Relaxed crystal structures

MnOF (P21/c), relaxed in r2SCAN+U:
{"group": "P2_1/c", "cell": {"a": 5.677, "b": 4.852, "c": 5.715, "beta": 118.24}, "sites": [["Mn", "4e", 0.78, 0.0177, 0.7512], ["F", "4e", 0.4132, 0.1836, 0.5934], ["O", "4e", 0.9063, 0.1872, 0.0767]]}

Mn3O4F (Cmcm), relaxed in r2SCAN+U:
{"group": "Cmcm", "cell": {"a": 3.961, "b": 9.682, "c": 9.99}, "sites": [["Mn", "4c", 0, 0.1681, 0.25], ["Mn", "8f", 0, 0.1435, 0.5439], ["F", "4c", 0, 0.7476, 0.25], ["O", "8f", 0, 0.0343, 0.118], ["O", "8f", 0, 0.293, 0.0811]]}
